Relaxed crystal structures

Li8NbSe6 (R-3), relaxed in r2SCAN:
{"group": "R-3", "cell": {"a": 7.073, "c": 19.325}, "sites": [["Nb", "3a", 0, 0, 0], ["Li", "6c", 0, 0, 0.337], ["Li", "18f", 0.6557, 0.0119, 0.1202], ["Se", "18f", 0.3085, -0.0084, 0.0776]]}

Li8RhS6 (R-3), relaxed in r2SCAN:
{"group": "R-3", "cell": {"a": 6.718, "c": 17.701}, "sites": [["Rh", "3a", 0, 0, 0], ["Li", "6c", 0, 0, 0.3405], ["Li", "18f", 0.6525, 0.0199, 0.1165], ["S", "18f", 0.2962, -0.0142, 0.0761]]}

Li8PtS6 (R-3), relaxed in r2SCAN:
{"group": "R-3", "cell": {"a": 6.723, "c": 17.951}, "sites": [["Pt", "3a", 0, 0, 0], ["Li", "6c", 0, 0, 0.3448], ["Li", "18f", 0.6538, 0.0289, 0.1181], ["S", "18f", 0.2879, -0.0217, 0.0771]]}

Hg6TiV2S6 (R-3), relaxed in r2SCAN:
{"group": "R-3", "cell": {"a": 5.73, "c": 35.876}, "sites": [["Ti", "3a", 0, 0, 0], ["V", "6c", 0, 0, 0.3333], ["S", "18f", 0.3364, 0, 0.0397], ["Hg", "18f", 0.3329, 0, 0.1263]]}

Hg6TiV2S6 (R-3), relaxed in r2SCAN:
{"group": "R-3", "cell": {"a": 5.743, "c": 34.96}, "sites": [["Ti", "3a", 0, 0, 0], ["V", "6c", 0, 0, 0.3333], ["S", "18f", 0.337, 0, 0.0408], ["Hg", "18f", 0.6673, -0.0001, 0.125]]}

Li7Ti2S6 (R-3), relaxed in r2SCAN:
{"group": "R-3", "cell": {"a": 6.623, "c": 18.602}, "sites": [["Li", "3a", 0, 0, 0], ["Ti", "6c", 0, 0, 0.3333], ["Li", "18f", 0.6778, -0.0053, 0.1214], ["S", "18f", 0.3478, 0.0029, 0.0772]]}

YV6S8 (P1), relaxed in r2SCAN:
{"group": "P1", "cell": {"a": 6.415, "b": 6.499, "c": 6.578, "alpha": 89.71, "beta": 83.95, "gamma": 89}, "sites": [["Y", "1a", 0, 0, 0], ["V", "1a", 0.1403, 0.5284, 0.5092], ["V", "1a", 0.3542, 0.1752, 0.3427], ["V", "1a", 0.3946, 0.5609, 0.0985], ["V", "1a", 0.497, 0.3625, 0.6945], ["V", "1a", 0.5358, 0.7595, 0.4525], ["V", "1a", 0.7305, 0.4007, 0.3031], ["S", "1a", 0.0896, 0.3591, 0.1847], ["S", "1a", 0.1632, 0.2038, 0.6724], ["S", "1a", 0.216, 0.8368, 0.2974], ["S", "1a", 0.3089, 0.6954, 0.7744], ["S", "1a", 0.5816, 0.2298, 0.0227], ["S", "1a", 0.6671, 0.0912, 0.4952], ["S", "1a", 0.7204, 0.7167, 0.1171], ["S", "1a", 0.7885, 0.5766, 0.6163]]}

YV6S8 (R-3), relaxed in PBEsol:
{"group": "R-3", "cell": {"a": 8.598, "c": 11.146}, "sites": [["Y", "3a", 0, 0, 0], ["V", "18f", 0.0183, 0.185, 0.3924], ["S", "6c", 0, 0, 0.2392], ["S", "18f", -0.0064, 0.6288, 0.7576]]}

Ti6Se7S2 (R-3), relaxed in r2SCAN:
{"group": "R-3", "cell": {"a": 6.197, "c": 27.941}, "sites": [["Se", "3a", 0, 0, 0], ["S", "6c", 0, 0, 0.3333], ["Ti", "18f", 0.3689, 0, 0.0506], ["Se", "18f", 0.6765, -0.0001, 0.105]]}

Ti2Se3 (R-3), relaxed in r2SCAN:
{"group": "R-3", "cell": {"a": 6.329, "c": 29.046}, "sites": [["Se", "3a", 0, 0, 0], ["Se", "6c", 0, 0, 0.336], ["Ti", "18f", 0.3651, 0.0402, 0.0584], ["Se", "18f", 0.6632, -0.013, 0.1067]]}

Ti6AsSe8 (R-3), relaxed in r2SCAN:
{"group": "R-3", "cell": {"a": 6.315, "c": 28.52}, "sites": [["As", "3a", 0, 0, 0], ["Se", "6c", 0, 0, 0.3334], ["Ti", "18f", 0.3054, -0.0001, 0.0566], ["Se", "18f", 0.6581, 0.0001, 0.1066]]}

V6Si2AsSe6 (P1), relaxed in r2SCAN:
{"group": "P1", "cell": {"a": 5.948, "b": 5.957, "c": 9.483, "alpha": 77.58, "beta": 82.12, "gamma": 61.33}, "sites": [["V", "1a", 0, 0, 0], ["V", "1a", 0.008, 0.7356, 0.6443], ["V", "1a", 0.3376, 0.0033, 0.6975], ["V", "1a", 0.3967, 0.2064, 0.0172], ["V", "1a", 0.6117, 0.6097, 0.9982], ["V", "1a", 0.7191, 0.3876, 0.6984], ["Si", "1a", 0.0432, 0.3758, 0.847], ["Si", "1a", 0.2888, 0.6263, 0.8477], ["As", "1a", 0.7049, 0.9669, 0.8397], ["Se", "1a", 0.0246, 0.1217, 0.5143], ["Se", "1a", 0.3221, 0.875, 0.1785], ["Se", "1a", 0.3834, 0.3954, 0.5516], ["Se", "1a", 0.6648, 0.2234, 0.1789], ["Se", "1a", 0.6725, 0.7665, 0.5137], ["Se", "1a", 0.9936, 0.57, 0.1224]]}

Hg6Ti2VS6 (R-3), relaxed in r2SCAN:
{"group": "R-3", "cell": {"a": 5.821, "c": 34.83}, "sites": [["V", "3a", 0, 0, 0], ["Ti", "6c", 0, 0, 0.3333], ["S", "18f", 0.3298, 0, 0.0409], ["Hg", "18f", 0.6673, 0.0003, 0.1252]]}
